Relaxed structures from a DFT study of P on S's site beside a vacancy of S in the same plane in free-standing monolayer 2H-WS2

They can include metastable forms and reference structures, such as a clean host or a free molecule. Learned potentials proposed many of the starting structures, and made any amorphous part.

A slab (PS70W36, charge +2, net moment 1 μB), relaxed in r2SCAN+rVV10:
107
Lattice="19.0199 0 0 -9.5099 16.4717 0 0 0 19" pbc="T T F"
S -1.585 4.59 7.838
S 14.265 4.597 7.948
S -3.186 7.315 7.943
S -0.033 1.83 7.972
S 3.174 1.825 8.002
S 6.347 1.833 8.018
S 9.507 1.833 8.016
S 12.672 1.833 8.001
S 15.869 1.825 7.982
S 1.577 4.613 7.956
S 4.751 4.581 8.019
S 7.922 4.584 8.027
S 11.096 4.584 8.015
S 0.014 7.31 7.951
S 3.173 7.336 8.011
S 6.342 7.328 8.033
S 9.505 7.324 8.031
S 12.667 7.328 8.007
S -4.761 10.063 8.008
S -1.587 10.073 7.99
S 1.591 10.069 8.01
S 4.757 10.068 8.034
S 7.92 10.072 8.042
S 11.09 10.069 8.031
S -6.344 12.811 8.032
S -3.169 12.814 8.012
S 0.002 12.812 8.014
S 3.17 12.812 8.031
S 6.341 12.813 8.042
S 9.503 12.81 8.04
S -7.921 15.557 8.024
S -4.754 15.554 8.021
S -1.586 15.56 8.016
S 1.585 15.557 8.017
S 4.752 15.551 8.023
S 7.919 15.567 8.046
W 1.541 2.769 9.518
W 14.289 2.761 9.525
W -1.58 2.87 9.495
W -3.111 5.461 9.451
W -0.076 5.453 9.461
W -1.585 8.206 9.514
W 0.021 0.017 9.597
W 3.172 0.009 9.577
W 6.339 0.006 9.578
W 9.51 0.001 9.578
W 12.682 0.012 9.574
W 15.826 0.011 9.585
W 4.749 2.742 9.57
W 7.929 2.749 9.583
W 11.096 2.753 9.571
W 3.151 5.503 9.56
W 6.33 5.496 9.588
W 9.513 5.489 9.588
W 12.705 5.495 9.558
W 1.571 8.23 9.559
W 4.745 8.234 9.591
W 7.927 8.237 9.599
W 11.097 8.237 9.587
W 14.272 8.219 9.554
W -6.332 10.975 9.586
W -3.169 10.976 9.564
W -0.006 10.971 9.566
W 3.166 10.977 9.589
W 6.332 10.984 9.603
W 9.51 10.981 9.601
W -4.75 13.722 9.582
W -1.582 13.725 9.575
W 1.578 13.73 9.583
W 4.753 13.728 9.595
W 7.923 13.742 9.602
W 11.088 13.73 9.591
S 6.336 1.835 11.139
S 9.517 1.833 11.14
P -0.065 1.942 11.088
S 3.136 1.855 11.112
S 12.705 1.856 11.117
S 15.886 1.914 11.077
S 1.487 4.59 11.072
S 4.724 4.572 11.132
S 7.922 4.577 11.148
S 11.125 4.578 11.132
S 14.367 4.581 11.07
S -3.12 7.238 11.062
S -0.057 7.236 11.067
S 3.142 7.318 11.133
S 12.701 7.312 11.13
S -4.737 10.041 11.13
S -1.589 10.027 11.107
S 1.564 10.049 11.134
S -6.332 12.809 11.144
S -3.162 12.8 11.137
S -0.007 12.799 11.136
S 3.157 12.813 11.15
S -7.913 15.569 11.147
S -4.753 15.558 11.139
S -1.585 15.557 11.139
S 1.586 15.565 11.141
S 4.741 15.572 11.149
S 7.915 15.587 11.142
S 6.333 7.318 11.155
S 9.517 7.316 11.154
S 4.742 10.061 11.158
S 7.922 10.068 11.162
S 11.107 10.063 11.154
S 6.334 12.818 11.162
S 9.512 12.816 11.159

A slab (PS70W36, charge +1), relaxed in r2SCAN+rVV10:
107
Lattice="19.0199 0 0 -9.5099 16.4717 0 0 0 19" pbc="T T F"
S -1.583 4.59 7.841
S 1.579 4.613 7.95
S -3.184 7.312 7.944
S 0.012 7.314 7.944
S -0.034 1.833 7.967
S 3.177 1.828 7.999
S 6.348 1.833 8.014
S 9.505 1.836 8.016
S 12.672 1.834 8.001
S 15.866 1.825 7.98
S 4.75 4.584 8.014
S 7.925 4.586 8.024
S 11.096 4.584 8.014
S 14.265 4.599 7.952
S 3.176 7.339 8.004
S 6.343 7.326 8.028
S 9.505 7.325 8.029
S 12.67 7.328 8.007
S -4.761 10.063 8.006
S -1.584 10.074 7.987
S 1.59 10.067 8.006
S 4.755 10.07 8.028
S 7.922 10.072 8.038
S 11.092 10.067 8.028
S -6.341 12.811 8.028
S -3.169 12.813 8.01
S 0 12.814 8.011
S 3.171 12.813 8.027
S 6.34 12.812 8.038
S 9.503 12.811 8.035
S -7.921 15.555 8.018
S -4.754 15.556 8.018
S -1.583 15.561 8.014
S 1.583 15.557 8.017
S 4.75 15.553 8.022
S 7.92 15.567 8.041
W 1.537 2.766 9.515
W 14.29 2.763 9.526
W -1.583 2.866 9.494
W -3.109 5.457 9.456
W -0.063 5.458 9.453
W -1.586 8.21 9.513
W 0.025 0.018 9.589
W 3.169 0.015 9.572
W 6.339 0.002 9.576
W 9.512 0.003 9.577
W 12.679 0.014 9.573
W 15.827 0.011 9.582
W 4.757 2.745 9.566
W 7.924 2.755 9.581
W 11.095 2.751 9.572
W 3.146 5.512 9.554
W 6.328 5.491 9.584
W 9.518 5.491 9.586
W 12.702 5.499 9.559
W -4.742 8.219 9.555
W 1.57 8.222 9.554
W 4.752 8.236 9.585
W 7.923 8.242 9.595
W 11.096 8.234 9.585
W -6.334 10.978 9.583
W -3.17 10.971 9.562
W 0 10.972 9.563
W 3.162 10.981 9.585
W 6.331 10.98 9.599
W 9.515 10.982 9.597
W -4.745 13.723 9.579
W -1.585 13.728 9.574
W 1.577 13.726 9.581
W 4.756 13.729 9.592
W 7.921 13.744 9.597
W 11.088 13.727 9.587
S 6.335 1.835 11.138
S 9.514 1.836 11.139
P -0.062 1.944 11.085
S 3.138 1.859 11.109
S 12.705 1.857 11.117
S 15.885 1.911 11.076
S 1.488 4.591 11.071
S 4.721 4.577 11.128
S 7.922 4.58 11.146
S 11.123 4.578 11.133
S 14.366 4.583 11.073
S -3.118 7.239 11.064
S -0.053 7.24 11.065
S 3.145 7.32 11.131
S 12.703 7.314 11.13
S -4.737 10.043 11.129
S -1.585 10.027 11.105
S 1.566 10.045 11.131
S -6.331 12.811 11.141
S -3.162 12.798 11.134
S -0.008 12.8 11.135
S 3.159 12.812 11.148
S -7.914 15.57 11.141
S -4.755 15.561 11.136
S -1.584 15.558 11.138
S 1.585 15.563 11.139
S 4.741 15.573 11.145
S 7.92 15.589 11.136
S 6.332 7.318 11.152
S 9.515 7.319 11.152
S 4.741 10.062 11.154
S 7.923 10.069 11.159
S 11.106 10.062 11.152
S 6.335 12.816 11.157
S 9.511 12.818 11.155

A slab (PS70W36, net moment 1 μB), relaxed in r2SCAN+rVV10:
107
Lattice="19.0199 0 0 -9.5099 16.4717 0 0 0 19" pbc="T T F"
S -1.581 4.589 7.843
S 1.576 4.613 7.948
S -3.184 7.31 7.948
S 0.013 7.312 7.949
S -0.032 1.833 7.963
S 3.176 1.824 7.994
S 6.343 1.833 8.012
S 9.508 1.835 8.015
S 12.674 1.831 8
S 15.865 1.824 7.976
S 4.751 4.584 8.01
S 7.924 4.583 8.022
S 11.096 4.583 8.013
S 14.27 4.598 7.954
S 3.174 7.334 8.005
S 6.34 7.326 8.026
S 9.507 7.325 8.027
S 12.673 7.326 8.007
S -4.76 10.063 8.007
S -1.585 10.072 7.99
S 1.589 10.066 8.009
S 4.755 10.071 8.028
S 7.922 10.071 8.035
S 11.091 10.069 8.027
S -6.342 12.81 8.025
S -3.171 12.812 8.012
S 0.002 12.813 8.013
S 3.171 12.812 8.027
S 6.338 12.813 8.035
S 9.505 12.814 8.032
S -7.923 15.557 8.015
S -4.754 15.556 8.015
S -1.584 15.559 8.015
S 1.584 15.557 8.017
S 4.753 15.555 8.02
S 7.919 15.563 8.034
W 1.544 2.769 9.511
W 14.289 2.765 9.526
W -1.582 2.858 9.488
W -3.103 5.457 9.46
W -0.067 5.456 9.457
W -1.586 8.206 9.516
W 0.013 0.021 9.583
W 3.167 0.009 9.57
W 6.339 0.004 9.576
W 9.511 0.004 9.578
W 12.681 0.01 9.574
W 15.837 0.014 9.579
W 4.748 2.748 9.564
W 7.923 2.75 9.58
W 11.1 2.752 9.571
W 3.146 5.503 9.554
W 6.331 5.492 9.582
W 9.516 5.492 9.584
W 12.703 5.495 9.56
W -4.745 8.219 9.556
W 1.573 8.222 9.557
W 4.749 8.237 9.585
W 7.923 8.238 9.593
W 11.098 8.235 9.584
W -6.335 10.976 9.583
W -3.169 10.972 9.564
W -0.002 10.973 9.566
W 3.163 10.978 9.586
W 6.335 10.983 9.597
W 9.511 10.984 9.595
W -7.927 13.731 9.585
W -4.751 13.726 9.579
W -1.585 13.725 9.575
W 1.582 13.727 9.582
W 4.753 13.732 9.592
W 7.922 13.737 9.594
S 6.329 1.836 11.136
S 9.515 1.837 11.138
P -0.061 1.943 11.096
S 3.131 1.856 11.107
S 12.709 1.855 11.117
S 15.888 1.912 11.08
S 1.487 4.584 11.074
S 4.722 4.576 11.128
S 7.922 4.578 11.144
S 11.122 4.579 11.133
S 14.366 4.582 11.077
S -3.12 7.239 11.071
S -0.052 7.238 11.07
S 3.146 7.314 11.132
S 6.331 7.318 11.15
S 12.701 7.313 11.132
S -4.739 10.043 11.131
S -1.586 10.026 11.108
S 1.566 10.044 11.133
S -6.334 12.811 11.143
S -3.166 12.8 11.135
S -0.006 12.801 11.136
S 3.162 12.811 11.149
S -7.921 15.574 11.14
S -4.758 15.563 11.136
S -1.586 15.558 11.138
S 1.586 15.564 11.14
S 4.749 15.576 11.146
S 7.922 15.585 11.139
S 9.516 7.319 11.15
S 4.744 10.063 11.153
S 7.924 10.068 11.157
S 11.103 10.064 11.15
S 6.336 12.818 11.157
S 9.512 12.82 11.154

A slab (PS70W36, charge +1), relaxed in HSE06:
107
Lattice="18.9535 0 0 -9.4768 16.4142 0 0 0 19" pbc="T T F"
S -1.579 4.573 7.845
S -3.177 7.287 7.942
S 0.016 7.289 7.944
S -0.037 1.825 7.982
S 3.17 1.821 8
S 6.326 1.827 8.015
S 9.472 1.83 8.019
S 12.627 1.828 8.006
S 15.812 1.819 7.997
S 1.576 4.601 7.951
S 4.734 4.567 8.019
S 7.896 4.57 8.028
S 11.055 4.567 8.017
S 14.213 4.585 7.954
S 3.167 7.312 8.007
S 6.32 7.3 8.031
S 9.47 7.299 8.03
S 12.623 7.302 8.007
S -4.745 10.028 8.003
S -1.578 10.039 7.985
S 1.586 10.032 8.007
S 4.74 10.034 8.031
S 7.894 10.036 8.04
S 11.051 10.031 8.027
S -6.319 12.765 8.027
S -3.157 12.768 8.008
S 0.002 12.77 8.011
S 3.161 12.768 8.03
S 6.319 12.768 8.043
S 9.468 12.766 8.037
S -7.891 15.498 8.016
S -4.735 15.503 8.018
S -1.577 15.507 8.015
S 1.578 15.503 8.02
S 4.733 15.498 8.027
S 7.894 15.517 8.053
W -0.061 5.438 9.448
W 1.535 2.756 9.511
W 14.238 2.756 9.529
W -1.577 2.873 9.508
W -3.105 5.442 9.451
W -4.729 8.192 9.549
W -1.58 8.181 9.507
W 0.044 0.008 9.596
W 3.157 0.013 9.569
W 6.319 0.004 9.573
W 9.478 0.005 9.576
W 12.635 0.013 9.574
W 15.765 0.006 9.589
W 4.741 2.734 9.567
W 7.896 2.743 9.581
W 11.056 2.742 9.572
W 3.135 5.492 9.556
W 6.308 5.473 9.585
W 9.483 5.474 9.586
W 12.656 5.48 9.558
W 1.567 8.194 9.552
W 4.734 8.207 9.585
W 7.895 8.211 9.595
W 11.057 8.206 9.582
W -6.312 10.936 9.577
W -3.158 10.933 9.556
W -0.001 10.934 9.559
W 3.152 10.94 9.584
W 6.31 10.942 9.598
W 9.481 10.943 9.595
W -4.729 13.675 9.574
W -1.579 13.678 9.57
W 1.573 13.678 9.579
W 4.739 13.681 9.593
W 7.896 13.694 9.6
W 11.049 13.676 9.584
S 3.129 1.849 11.103
S 6.313 1.827 11.135
S 9.48 1.83 11.135
P -0.06 1.933 11.076
S 12.657 1.851 11.114
S 15.824 1.901 11.076
S 1.482 4.576 11.067
S 4.706 4.561 11.126
S 7.895 4.564 11.142
S 11.082 4.564 11.129
S 14.312 4.572 11.07
S -3.11 7.219 11.055
S -0.053 7.216 11.057
S 3.134 7.295 11.128
S 6.31 7.293 11.148
S 9.482 7.294 11.147
S 12.657 7.291 11.124
S -4.721 10.008 11.12
S -1.581 9.992 11.095
S 1.559 10.01 11.125
S 11.068 10.027 11.145
S -6.306 12.763 11.132
S -3.151 12.752 11.125
S -0.008 12.754 11.127
S 3.147 12.765 11.143
S -7.874 15.505 11.142
S -4.737 15.505 11.127
S -1.579 15.502 11.131
S 1.578 15.508 11.134
S 4.718 15.515 11.146
S 7.893 15.533 11.134
S 4.725 10.027 11.15
S 7.897 10.033 11.154
S 6.313 12.77 11.154
S 9.481 12.769 11.151

A slab (PS70W36, net moment 1 μB), relaxed in HSE06:
107
Lattice="18.9535 0 0 -9.4768 16.4142 0 0 0 19" pbc="T T F"
S -1.576 4.575 7.845
S 1.573 4.6 7.949
S -3.175 7.285 7.949
S -0.033 1.826 7.969
S 3.168 1.816 7.994
S 6.321 1.827 8.017
S 9.474 1.829 8.02
S 12.629 1.824 8.003
S 15.811 1.817 7.981
S 4.736 4.568 8.015
S 7.896 4.567 8.029
S 11.056 4.568 8.017
S 14.219 4.583 7.955
S 0.016 7.287 7.95
S 3.166 7.308 8.01
S 6.319 7.301 8.033
S 9.473 7.3 8.033
S 12.627 7.3 8.011
S -4.744 10.028 8.009
S -1.578 10.037 7.991
S 1.585 10.031 8.013
S 4.74 10.035 8.034
S 7.895 10.035 8.041
S 11.051 10.033 8.031
S -6.319 12.764 8.027
S -3.159 12.768 8.014
S 0.003 12.769 8.017
S 3.162 12.766 8.032
S 6.317 12.768 8.04
S 9.472 12.768 8.035
S -7.892 15.5 8.015
S -4.735 15.501 8.017
S -1.578 15.505 8.019
S 1.579 15.502 8.021
S 4.737 15.5 8.024
S 7.891 15.507 8.038
W 1.543 2.761 9.504
W 14.238 2.756 9.524
W -1.578 2.854 9.488
W -3.096 5.44 9.456
W -0.063 5.437 9.453
W -1.58 8.177 9.512
W 0.018 0.016 9.582
W 3.157 0.007 9.567
W 6.318 0.003 9.575
W 9.478 0.004 9.577
W 12.638 0.009 9.573
W 15.782 0.013 9.579
W 4.73 2.739 9.564
W 7.896 2.74 9.581
W 11.062 2.742 9.57
W 3.135 5.482 9.555
W 6.31 5.473 9.585
W 9.482 5.473 9.586
W 12.658 5.476 9.558
W -4.729 8.191 9.554
W 1.568 8.193 9.556
W 4.732 8.208 9.587
W 7.896 8.209 9.596
W 11.06 8.206 9.584
W -6.312 10.937 9.581
W -3.157 10.933 9.562
W -0.002 10.934 9.564
W 3.153 10.939 9.587
W 6.314 10.945 9.599
W 9.478 10.946 9.595
W -7.898 13.681 9.583
W -4.735 13.678 9.577
W -1.579 13.676 9.574
W 1.577 13.679 9.582
W 4.737 13.684 9.592
W 7.895 13.688 9.594
S 3.118 1.848 11.1
S 6.306 1.829 11.131
S 9.483 1.83 11.134
S 12.665 1.849 11.111
P -0.06 1.933 11.083
S 15.83 1.904 11.075
S 1.481 4.565 11.068
S 4.706 4.559 11.124
S 7.895 4.561 11.141
S 11.084 4.563 11.129
S 14.314 4.566 11.071
S -3.109 7.215 11.063
S -0.051 7.213 11.063
S 3.134 7.287 11.128
S 6.309 7.292 11.148
S 9.484 7.293 11.147
S 12.658 7.287 11.126
S -4.721 10.008 11.124
S -1.58 9.989 11.1
S 1.56 10.009 11.128
S 11.066 10.029 11.146
S -6.311 12.765 11.137
S -3.155 12.754 11.128
S -0.005 12.755 11.131
S 3.151 12.766 11.145
S 9.481 12.776 11.15
S -7.889 15.516 11.135
S -4.741 15.508 11.13
S -1.58 15.502 11.133
S 1.581 15.51 11.135
S 4.732 15.521 11.142
S 7.894 15.531 11.134
S 4.728 10.028 11.15
S 7.897 10.033 11.155
S 6.315 12.774 11.154

A slab (PS70W36, charge -1), relaxed in r2SCAN+rVV10:
107
Lattice="19.0199 0 0 -9.5099 16.4717 0 0 0 19" pbc="T T F"
S -1.578 4.58 7.842
S -0.024 1.831 7.936
S 15.864 1.819 7.948
S 1.572 4.608 7.945
S 3.172 1.824 7.987
S 6.341 1.832 8.012
S 9.508 1.833 8.015
S 12.676 1.828 7.992
S 4.752 4.584 8.005
S 7.925 4.582 8.024
S 11.099 4.583 8.012
S 14.276 4.595 7.953
S -3.181 7.307 7.952
S 0.011 7.309 7.952
S 3.173 7.331 8.006
S 6.34 7.326 8.029
S 9.509 7.325 8.031
S 12.676 7.326 8.011
S -4.759 10.063 8.013
S -1.586 10.072 7.993
S 1.588 10.065 8.012
S 4.755 10.07 8.03
S 7.924 10.069 8.036
S 11.093 10.069 8.031
S -6.343 12.811 8.024
S -3.173 12.812 8.016
S 0.001 12.813 8.016
S 3.17 12.81 8.026
S 6.337 12.811 8.029
S 9.508 12.812 8.028
S -7.927 15.559 8.008
S -4.756 15.555 8.014
S -1.586 15.557 8.017
S 1.584 15.555 8.016
S 4.756 15.554 8.01
S 7.917 15.554 8.005
W -1.576 2.818 9.46
W 1.541 2.768 9.506
W 14.293 2.761 9.515
W -3.09 5.452 9.46
W -0.071 5.454 9.459
W -1.586 8.206 9.519
W -0.015 0.036 9.555
W 3.161 0.007 9.565
W 6.336 0.003 9.576
W 9.511 0.003 9.577
W 12.686 0.007 9.567
W 15.854 0.017 9.556
W 7.923 2.747 9.579
W 11.106 2.75 9.567
W 4.742 2.751 9.559
W 3.145 5.496 9.551
W 6.331 5.491 9.582
W 9.518 5.49 9.585
W 12.706 5.492 9.558
W -4.741 8.217 9.56
W 1.572 8.22 9.558
W 4.747 8.236 9.586
W 7.924 8.237 9.596
W 11.102 8.235 9.588
W -6.335 10.979 9.586
W -3.168 10.972 9.569
W -0.003 10.972 9.569
W 3.163 10.978 9.587
W 6.336 10.985 9.596
W 9.51 10.985 9.595
W -7.928 13.737 9.581
W -4.756 13.728 9.58
W -1.586 13.725 9.578
W 1.583 13.727 9.582
W 4.753 13.734 9.586
W 7.922 13.737 9.582
S 6.323 1.837 11.133
S 9.519 1.836 11.135
P -0.06 1.937 11.131
S 3.118 1.859 11.099
S 12.719 1.852 11.109
S 15.903 1.913 11.067
S 1.484 4.573 11.07
S 4.719 4.574 11.125
S 7.923 4.575 11.143
S 11.127 4.575 11.132
S 14.374 4.574 11.071
S -3.115 7.233 11.076
S -0.052 7.234 11.074
S 3.144 7.307 11.131
S 12.705 7.308 11.133
S -4.739 10.042 11.134
S -1.586 10.025 11.111
S 1.567 10.042 11.135
S -6.341 12.818 11.145
S -3.169 12.802 11.137
S -0.004 12.802 11.138
S 3.166 12.814 11.147
S 9.509 12.828 11.148
S -7.947 15.593 11.128
S -4.766 15.568 11.135
S -1.587 15.559 11.138
S 1.592 15.566 11.137
S 4.766 15.584 11.133
S 7.929 15.593 11.129
S 6.33 7.316 11.15
S 9.517 7.317 11.152
S 4.745 10.064 11.153
S 7.924 10.069 11.158
S 11.103 10.065 11.152
S 6.339 12.826 11.152

A slab (PS70W36, charge -1), relaxed in HSE06:
107
Lattice="18.9535 0 0 -9.4768 16.4142 0 0 0 19" pbc="T T F"
S -1.572 4.566 7.849
S -0.026 1.825 7.938
S 15.809 1.812 7.947
S 1.567 4.593 7.949
S 3.162 1.817 7.989
S 6.319 1.826 8.014
S 9.476 1.827 8.017
S 12.631 1.822 7.993
S 4.736 4.568 8.009
S 7.898 4.566 8.027
S 11.06 4.567 8.015
S 14.226 4.581 7.955
S -3.17 7.28 7.955
S 0.014 7.283 7.955
S 3.163 7.305 8.011
S 6.318 7.301 8.032
S 9.476 7.299 8.034
S 12.632 7.299 8.014
S -4.742 10.027 8.015
S -1.58 10.037 7.995
S 1.583 10.029 8.015
S 4.739 10.034 8.033
S 7.896 10.033 8.039
S 11.055 10.032 8.033
S -6.32 12.765 8.026
S -3.161 12.767 8.018
S 0.001 12.767 8.018
S 3.16 12.764 8.027
S 6.316 12.766 8.03
S 9.475 12.766 8.029
S -7.897 15.503 8.008
S -4.739 15.501 8.015
S -1.58 15.503 8.019
S 1.578 15.5 8.017
S 4.739 15.498 8.01
S 7.889 15.498 8.003
W -0.015 0.034 9.548
W -1.573 2.807 9.456
W 1.537 2.759 9.502
W 14.243 2.752 9.512
W -3.082 5.434 9.459
W -0.068 5.437 9.458
W -1.579 8.177 9.517
W 3.15 0.007 9.561
W 6.314 0.002 9.573
W 9.478 0.002 9.575
W 12.642 0.006 9.563
W 15.8 0.017 9.551
W 4.726 2.741 9.558
W 7.896 2.737 9.577
W 11.067 2.74 9.565
W 3.135 5.477 9.551
W 6.31 5.472 9.581
W 9.485 5.471 9.584
W 12.662 5.472 9.557
W -4.725 8.188 9.558
W 1.567 8.191 9.558
W 4.731 8.207 9.585
W 7.897 8.208 9.594
W 11.063 8.205 9.586
W -6.312 10.939 9.584
W -3.157 10.933 9.566
W -0.002 10.934 9.567
W 3.152 10.939 9.585
W 6.315 10.947 9.593
W 9.478 10.946 9.592
W -7.9 13.688 9.578
W -4.739 13.68 9.578
W -1.58 13.676 9.575
W 1.579 13.679 9.579
W 4.738 13.686 9.582
W 7.895 13.688 9.577
S 6.301 1.83 11.126
S 9.487 1.829 11.128
S 12.676 1.845 11.101
P -0.06 1.926 11.126
S 3.105 1.851 11.092
S 15.847 1.904 11.059
S 1.479 4.555 11.065
S 4.704 4.557 11.12
S 7.896 4.558 11.137
S 11.088 4.558 11.126
S 14.322 4.556 11.066
S -3.104 7.209 11.07
S -0.052 7.21 11.069
S 3.134 7.282 11.126
S 6.309 7.291 11.145
S 9.485 7.291 11.146
S 12.661 7.282 11.128
S -4.722 10.007 11.127
S -1.58 9.989 11.104
S 1.562 10.008 11.129
S 4.73 10.029 11.146
S 11.064 10.03 11.145
S -6.318 12.773 11.137
S -3.158 12.757 11.13
S -0.003 12.757 11.13
S 3.156 12.77 11.14
S 6.318 12.782 11.143
S 9.476 12.783 11.14
S -7.92 15.54 11.119
S -4.75 15.513 11.127
S -1.581 15.504 11.131
S 1.587 15.511 11.129
S 4.751 15.529 11.124
S 7.902 15.539 11.119
S 7.897 10.034 11.151

A slab (PS70W36, charge -2, net moment 1 μB), relaxed in r2SCAN+rVV10:
107
Lattice="19.0199 0 0 -9.5099 16.4717 0 0 0 19" pbc="T T F"
S -1.583 4.6 7.838
S -0.024 1.839 7.949
S 1.602 4.594 7.927
S 14.234 4.579 7.922
S -3.181 7.334 7.935
S 3.185 1.815 7.982
S 6.347 1.825 8.012
S 9.507 1.826 8.015
S 12.672 1.821 7.991
S 15.875 1.836 7.967
S 4.761 4.581 8.003
S 7.923 4.578 8.022
S 11.083 4.578 8.004
S 0.009 7.317 7.952
S 3.175 7.333 8.007
S 6.339 7.329 8.03
S 9.503 7.328 8.028
S 12.668 7.33 7.999
S -4.761 10.072 8.01
S -1.583 10.067 8.001
S 1.588 10.067 8.018
S 4.755 10.075 8.039
S 7.921 10.077 8.043
S 11.089 10.077 8.032
S -6.344 12.816 8.029
S -3.17 12.811 8.022
S 0.002 12.81 8.026
S 3.172 12.813 8.038
S 6.337 12.82 8.041
S 9.505 12.822 8.037
S -7.928 15.565 8.015
S -4.752 15.551 8.017
S -1.583 15.551 8.023
S 1.584 15.551 8.024
S 4.76 15.561 8.021
S 7.916 15.565 8.019
W -0.023 5.415 9.443
W 15.861 5.443 9.419
W 1.564 2.762 9.505
W 14.281 2.768 9.512
W -1.55 2.861 9.482
W 3.155 5.489 9.546
W 12.692 5.487 9.542
W -4.746 8.221 9.544
W -1.588 8.196 9.519
W -0.013 0.047 9.565
W 3.168 0.007 9.568
W 6.34 -0.001 9.579
W 9.511 0 9.583
W 12.683 0.008 9.575
W 15.855 0.03 9.568
W 4.751 2.746 9.558
W 7.925 2.744 9.579
W 11.1 2.747 9.565
W 6.334 5.49 9.581
W 9.512 5.49 9.581
W 1.572 8.217 9.556
W 4.748 8.236 9.588
W 7.922 8.239 9.597
W 11.097 8.237 9.582
W -6.336 10.982 9.588
W -3.168 10.971 9.572
W -0.004 10.97 9.577
W 3.162 10.979 9.596
W 6.336 10.99 9.605
W 9.509 10.991 9.6
W -7.927 13.743 9.588
W -4.753 13.727 9.586
W -1.585 13.722 9.587
W 1.583 13.726 9.593
W 4.753 13.742 9.598
W 7.922 13.747 9.594
S 6.327 1.835 11.134
S 9.519 1.836 11.137
S 3.132 1.855 11.101
S 12.715 1.856 11.11
S 15.909 1.94 11.073
P -0.041 1.953 11.148
S 1.503 4.556 11.078
S 4.725 4.571 11.124
S 7.923 4.573 11.142
S 11.122 4.576 11.126
S 14.351 4.577 11.068
S -3.135 7.213 11.056
S -0.044 7.205 11.063
S 3.143 7.302 11.127
S 9.517 7.317 11.148
S 12.703 7.306 11.118
S -4.74 10.036 11.131
S -1.588 10.013 11.113
S 1.565 10.035 11.141
S -6.34 12.818 11.149
S -3.169 12.798 11.144
S -0.005 12.798 11.148
S -7.943 15.6 11.134
S -4.762 15.565 11.14
S -1.586 15.557 11.145
S 1.59 15.566 11.146
S 4.765 15.594 11.145
S 7.93 15.607 11.14
S 6.331 7.315 11.151
S 4.745 10.063 11.159
S 7.925 10.071 11.162
S 11.102 10.064 11.151
S 3.166 12.815 11.158
S 6.34 12.831 11.162
S 9.511 12.833 11.155

A slab (PS70W36, charge -2, net moment 1 μB), relaxed in HSE06:
107
Lattice="18.9535 0 0 -9.4768 16.4142 0 0 0 19" pbc="T T F"
S -1.576 4.585 7.844
S 1.603 4.577 7.926
S 14.18 4.561 7.925
S -3.169 7.305 7.942
S -0.027 1.833 7.953
S 3.175 1.807 7.984
S 6.325 1.817 8.015
S 9.473 1.818 8.018
S 12.625 1.812 7.994
S 15.819 1.827 7.969
S 4.748 4.564 8.005
S 7.896 4.561 8.025
S 11.044 4.56 8.008
S 0.01 7.297 7.952
S 3.167 7.307 8.008
S 6.319 7.302 8.032
S 9.47 7.301 8.032
S 12.624 7.303 8.005
S -4.744 10.035 8.014
S -1.578 10.03 8.005
S 1.583 10.033 8.02
S 4.74 10.039 8.04
S 7.894 10.04 8.045
S 11.051 10.039 8.036
S -6.322 12.77 8.033
S -3.159 12.765 8.026
S 0.002 12.764 8.029
S 3.162 12.768 8.04
S 6.316 12.774 8.043
S 9.472 12.775 8.04
S -7.901 15.509 8.017
S -4.736 15.495 8.021
S -1.578 15.495 8.026
S 1.578 15.495 8.027
S 4.744 15.506 8.024
S 7.887 15.508 8.021
W -0.013 5.403 9.435
W 15.799 5.415 9.421
W -1.557 2.85 9.479
W 1.56 2.752 9.501
W 14.227 2.754 9.511
W 3.146 5.469 9.543
W 12.646 5.466 9.543
W -4.73 8.19 9.545
W -1.58 8.168 9.519
W -0.015 0.042 9.561
W 3.157 0.006 9.565
W 12.638 0.006 9.573
W 15.8 0.029 9.566
W 4.734 2.736 9.555
W 7.897 2.733 9.577
W 11.06 2.736 9.564
W 6.313 5.47 9.579
W 9.479 5.47 9.581
W 1.569 8.189 9.552
W 4.733 8.207 9.585
W 7.896 8.21 9.595
W 11.058 8.207 9.582
W -6.314 10.941 9.587
W -3.157 10.931 9.572
W -0.003 10.931 9.575
W 3.152 10.94 9.593
W 6.314 10.951 9.602
W 9.476 10.951 9.598
W -7.9 13.693 9.586
W -4.737 13.677 9.585
W -1.58 13.672 9.585
W 1.577 13.677 9.591
W 4.738 13.692 9.596
W 7.895 13.697 9.592
W -3.16 16.412 9.578
W 0 16.412 9.581
S 3.119 1.848 11.093
S 6.304 1.827 11.128
S 9.485 1.828 11.131
S 12.668 1.847 11.104
P -0.042 1.946 11.141
S 15.849 1.931 11.069
S 1.501 4.54 11.069
S 4.71 4.554 11.117
S 7.895 4.556 11.136
S 11.081 4.558 11.121
S 14.296 4.555 11.066
S -3.125 7.185 11.05
S -0.039 7.182 11.055
S 3.134 7.276 11.119
S 6.309 7.289 11.144
S 9.483 7.29 11.143
S 12.658 7.279 11.114
S -4.724 10 11.127
S -1.582 9.977 11.108
S 1.562 9.999 11.133
S 11.063 10.028 11.146
S -6.319 12.772 11.143
S -3.158 12.752 11.138
S -0.004 12.752 11.141
S 9.477 12.787 11.149
S -7.917 15.546 11.127
S -4.747 15.51 11.133
S -1.581 15.501 11.139
S 1.585 15.51 11.139
S 4.749 15.538 11.138
S 7.903 15.551 11.134
S 4.729 10.026 11.151
S 7.897 10.035 11.156
S 3.156 12.769 11.15
S 6.318 12.785 11.155
